Relaxed crystal structures

SrHf3N4 (P63/mmc), relaxed in PBEsol:
{"group": "P6_3/mmc", "cell": {"a": 3.236, "c": 22.147}, "sites": [["Sr", "2c", "1/3", "2/3", 0.25], ["Hf", "2a", 0, 0, 0], ["Hf", "4f", "1/3", "2/3", 0.618], ["N", "4e", 0, 0, 0.1694], ["N", "4f", "1/3", "2/3", 0.0582]]}

Hf3C2O (C2/m), relaxed in r2SCAN:
{"group": "C2/m", "cell": {"a": 5.648, "b": 9.785, "c": 5.662, "beta": 109.5}, "sites": [["Hf", "4i", 0.2641, 0, 0.2583], ["Hf", "8j", 0.2491, 0.3392, 0.265], ["O", "4g", 0, 0.1652, 0], ["C", "2b", 0, 0.5, 0], ["C", "2c", 0, 0, 0.5], ["C", "4h", 0, 0.333, 0.5]]}
